Relaxed crystal structures

V2MnSi6 (C222), relaxed in r2SCAN:
{"group": "C222", "cell": {"a": 4.432, "b": 7.767, "c": 6.327}, "sites": [["V", "4k", 0.25, 0.25, 0.6717], ["Mn", "2a", 0, 0, 0], ["Si", "4g", 0, 0.3362, 0], ["Si", "8l", 0.2471, 0.4175, 0.333]]}
